Relaxed structures: Cmcm Ta3N5(110) on Pmc21 AlGaN2(100) [wurtzite (11-20)]

1 cell of Ta3N5(110) on 2 of AlGaN2(100), with [1-10] along [010]; the film is strained by −0.7% and −0.9% in the plane and +0.9% along its normal. The learned potential PET-MAD placed the film on the substrate, for up to three pairs of terminations. DFT then relaxed up to 6 Å on each side of the interface, with the rest of the substrate held and the rest of the film rigid, and the same atoms of each slab alone.

The strained slab of Cmcm Ta3N5(110) alone (70 N and 42 Ta atoms), relaxed in r2SCAN+rVV10:
112
Lattice="0 5.4351 0 -10.1755 0 0 0 0 38.4" pbc="T T F"
N -3.695 0.727 7.107
N -0.115 0.727 7.108
N -6.993 0.044 7.443
Ta -1.905 5.327 7.636
Ta -8.909 4.792 7.841
Ta -5.076 4.791 7.84
N -3.201 3.764 7.996
N -0.609 3.764 7.997
N -8.332 2.874 8.329
N -5.654 2.874 8.328
Ta -10.143 2.119 8.635
Ta -3.843 2.118 8.633
Ta -6.993 1.522 8.904
N -1.906 1.014 9.163
N -8.817 0.343 9.421
N -5.168 0.342 9.422
N -3.703 2.272 10.729
N -0.109 2.272 10.732
N -6.992 1.593 10.989
Ta -1.906 1.222 11.182
Ta -8.933 0.604 11.428
Ta -5.053 0.605 11.428
N -3.229 5.217 11.754
N -0.584 5.217 11.755
N -8.325 4.314 12.081
N -5.666 4.317 12.08
Ta -10.16 3.497 12.382
Ta -3.832 3.493 12.377
Ta -6.993 2.88 12.609
N -1.908 2.494 12.757
N -8.784 1.811 13.013
N -5.196 1.82 13.014
N -3.701 3.641 14.407
N -0.116 3.641 14.411
N -6.996 2.961 14.666
Ta -1.913 2.575 14.815
Ta -8.921 1.957 15.041
Ta -5.071 1.963 15.046
N -0.575 1.126 15.342
N -3.231 1.137 15.367
N -5.668 0.246 15.713
N -8.325 0.251 15.733
Ta -10.16 4.858 16.04
Ta -3.832 4.854 16.035
Ta -6.993 4.241 16.267
N -1.908 3.855 16.415
N -8.784 3.172 16.671
N -5.196 3.181 16.671
N -3.701 5.002 18.064
N -0.116 5.002 18.069
N -6.996 4.322 18.324
Ta -1.913 3.936 18.473
Ta -8.921 3.318 18.699
Ta -5.071 3.324 18.703
N -3.231 2.498 19.025
N -0.575 2.487 19
N -8.325 1.612 19.391
N -5.668 1.607 19.371
Ta -10.16 0.784 19.698
Ta -3.832 0.78 19.693
Ta -6.993 0.167 19.924
N -1.908 5.216 20.072
N -8.784 4.533 20.328
N -5.196 4.542 20.329
N -3.701 0.928 21.722
N -0.116 0.928 21.727
N -6.996 0.247 21.982
Ta -1.913 5.297 22.131
Ta -8.921 4.679 22.356
Ta -5.071 4.684 22.361
N -0.575 3.848 22.657
N -3.231 3.859 22.682
N -8.325 2.973 23.049
N -5.668 2.968 23.029
Ta -10.16 2.145 23.356
Ta -3.832 2.141 23.351
Ta -6.993 1.528 23.582
N -1.908 1.142 23.73
N -8.784 0.459 23.986
N -5.196 0.468 23.987
N -3.701 2.289 25.38
N -0.116 2.289 25.384
N -6.996 1.608 25.639
Ta -1.913 1.223 25.788
Ta -8.921 0.605 26.014
Ta -5.071 0.61 26.019
N -3.231 5.22 26.34
N -0.575 5.209 26.315
N -8.318 4.319 26.623
N -5.669 4.319 26.614
Ta -10.145 3.493 26.974
Ta -3.841 3.495 26.974
Ta -6.995 2.877 27.206
N -1.912 2.494 27.404
N -8.785 1.834 27.658
N -5.202 1.838 27.66
N -3.71 3.778 28.97
N -0.108 3.774 28.969
N -6.998 3.09 29.237
Ta -1.909 2.582 29.496
Ta -8.918 1.999 29.78
Ta -5.074 2.002 29.781
N -0.569 1.234 30.049
N -3.246 1.243 30.069
N -5.71 0.371 30.441
N -8.287 0.375 30.47
Ta -3.818 4.754 30.553
Ta -0.002 4.752 30.553
Ta -6.999 4.24 30.751
N -1.909 4.109 30.98
N -8.791 3.394 31.276
N -5.205 3.401 31.28

The interface (24 Al, 24 Ga, 118 N and 42 Ta atoms), relaxed in r2SCAN+rVV10:
208
Lattice="0 5.4351 0 -10.1755 0 0 0 0 56" pbc="T T F"
N -6.941 1.844 6.588
N -1.853 1.844 6.588
N -9.486 3.591 6.588
N -4.398 3.591 6.588
Al -5.182 1.993 6.8
Al -0.094 1.993 6.8
Al -7.726 3.441 6.803
Al -2.639 3.441 6.803
Ga -7.622 0.9 8.104
Ga -2.534 0.9 8.104
Ga -10.166 4.534 8.105
Ga -5.078 4.534 8.105
N -9.578 0.937 8.156
N -4.49 0.937 8.156
N -7.035 4.497 8.158
N -1.947 4.497 8.158
Al -10.173 1.819 9.746
N -6.981 1.841 9.722
Al -5.085 1.819 9.746
N -1.893 1.841 9.722
N -9.526 3.593 9.722
Al -7.63 3.615 9.747
N -4.438 3.593 9.722
Al -2.542 3.615 9.747
N -9.587 0.94 11.299
Ga -7.629 0.913 11.296
N -4.5 0.94 11.299
Ga -2.541 0.913 11.296
Ga -10.172 4.521 11.296
N -7.043 4.494 11.3
Ga -5.084 4.521 11.296
N -1.956 4.494 11.3
Al -5.088 1.816 12.865
Al 0 1.816 12.865
N -6.976 1.854 12.865
N -1.889 1.854 12.865
N -9.52 3.581 12.865
Al -7.632 3.619 12.865
N -4.433 3.581 12.865
Al -2.544 3.619 12.865
N -9.595 0.944 14.435
Ga -7.634 0.915 14.435
N -4.507 0.944 14.435
Ga -2.546 0.915 14.435
N -7.051 4.491 14.435
Ga -5.09 4.52 14.435
N -1.963 4.491 14.435
Ga -0.002 4.52 14.435
Al -5.088 1.816 16.006
Al 0 1.816 16.006
N -6.976 1.854 16.006
N -1.889 1.854 16.006
N -9.52 3.581 16.006
Al -7.632 3.619 16.006
N -4.433 3.581 16.006
Al -2.544 3.619 16.006
N -9.595 0.944 17.577
Ga -7.634 0.915 17.577
N -4.507 0.944 17.577
Ga -2.546 0.915 17.577
N -7.051 4.491 17.577
Ga -5.09 4.52 17.577
N -1.963 4.491 17.577
Ga -0.002 4.52 17.577
Al -10.17 1.819 19.138
N -1.888 1.862 19.122
N -9.52 3.585 19.139
N -4.439 3.585 19.144
Al -2.546 3.624 19.139
N -6.984 1.83 19.187
Al -5.093 1.817 19.158
Al -7.633 3.607 19.154
N -9.567 0.937 20.696
Ga -2.561 0.933 20.68
N -4.529 0.96 20.743
N -7.038 4.445 20.741
Ga -5.084 4.525 20.712
N -1.968 4.525 20.675
Ga -0.013 4.528 20.702
Ga -7.619 0.869 20.768
Al -0.019 1.842 22.22
N -1.879 1.931 22.17
N -9.497 3.578 22.244
Al -7.627 3.538 22.309
N -4.426 3.613 22.285
Al -2.529 3.675 22.29
Al -5.051 1.839 22.357
N -6.978 1.749 22.476
Ga -2.376 0.912 23.702
N -9.753 0.969 23.803
Ga -0.044 4.493 23.801
Ga -5.072 4.644 23.776
N -1.906 4.562 23.767
Ga -7.866 0.624 23.903
N -4.324 1.01 23.875
N -7.006 4.375 23.854
N -1.995 2.193 25.282
N -9.092 3.607 25.283
N -5.11 3.59 25.386
Ta -7.079 2.863 25.632
Ta -3.968 1.903 25.813
Ta -0.134 1.912 25.768
N -8.258 1.074 25.978
N -5.804 1.142 26.298
N -3.302 0.2 26.701
N -0.627 0.225 26.721
Ta -9.031 4.911 26.863
Ta -5.091 4.922 26.952
Ta -1.996 4.179 27.244
N -7.103 3.796 27.258
N -0.255 3.062 27.511
N -3.677 3.056 27.55
N -8.849 4.941 28.917
N -5.293 4.911 28.96
N -1.969 4.308 29.171
Ta -7.082 3.885 29.349
Ta -3.934 3.234 29.537
Ta -0.029 3.244 29.517
N -5.752 2.415 29.849
N -8.391 2.425 29.858
N -0.649 1.549 30.235
N -3.318 1.542 30.258
Ta -8.997 0.713 30.552
Ta -5.149 0.717 30.557
Ta -1.982 0.1 30.784
N -7.073 5.149 30.931
N -3.773 4.466 31.187
N -0.185 4.475 31.188
N -8.866 0.861 32.581
N -5.281 0.861 32.586
N -1.985 0.18 32.841
Ta -7.078 5.23 32.99
Ta -3.91 4.612 33.216
Ta -0.06 4.618 33.22
N -8.396 3.792 33.542
N -5.739 3.781 33.517
N -3.314 2.906 33.908
N -0.657 2.901 33.888
Ta -8.997 2.074 34.21
Ta -5.149 2.078 34.215
Ta -1.982 1.461 34.441
N -7.073 1.075 34.589
N -3.773 0.392 34.845
N -0.185 0.401 34.846
N -8.866 2.222 36.239
N -5.281 2.222 36.243
N -1.985 1.541 36.498
Ta -7.078 1.156 36.647
Ta -3.91 0.538 36.873
Ta -0.06 0.543 36.878
N -5.739 5.142 37.174
N -8.396 5.153 37.199
N -0.657 4.262 37.546
N -3.314 4.267 37.566
Ta -8.997 3.435 37.867
Ta -5.149 3.439 37.872
Ta -1.982 2.822 38.099
N -7.073 2.436 38.247
N -3.773 1.753 38.503
N -0.185 1.762 38.504
N -8.866 3.583 39.897
N -5.281 3.583 39.901
N -1.985 2.902 40.156
Ta -7.078 2.517 40.305
Ta -3.91 1.899 40.531
Ta -0.06 1.904 40.536
N -5.739 1.068 40.832
N -8.396 1.079 40.857
N -3.314 0.193 41.224
N -0.657 0.188 41.204
Ta -8.997 4.796 41.525
Ta -5.149 4.8 41.53
Ta -1.982 4.183 41.757
N -7.073 3.797 41.905
N -3.773 3.114 42.161
N -0.185 3.123 42.162
N -8.866 4.944 43.555
N -5.281 4.944 43.559
N -1.985 4.263 43.814
Ta -7.078 3.878 43.963
Ta -3.91 3.26 44.189
Ta -0.06 3.265 44.194
N -8.396 2.44 44.515
N -5.739 2.429 44.49
N -3.307 1.538 44.798
N -0.658 1.539 44.789
Ta -9.006 0.715 45.149
Ta -5.134 0.713 45.148
Ta -1.985 0.096 45.381
N -7.076 5.149 45.578
N -3.774 4.489 45.833
N -0.191 4.493 45.835
N -8.875 0.998 47.144
N -5.273 0.994 47.144
N -1.987 0.31 47.412
Ta -7.074 5.237 47.671
Ta -3.907 4.653 47.955
Ta -0.063 4.657 47.956
N -8.411 3.898 48.244
N -5.733 3.889 48.223
N -3.277 3.03 48.645
N -0.699 3.026 48.616
Ta -8.983 1.974 48.728
Ta -5.167 1.971 48.727
Ta -1.988 1.46 48.925
N -7.074 1.328 49.154
N -3.78 0.614 49.451
N -0.194 0.621 49.455
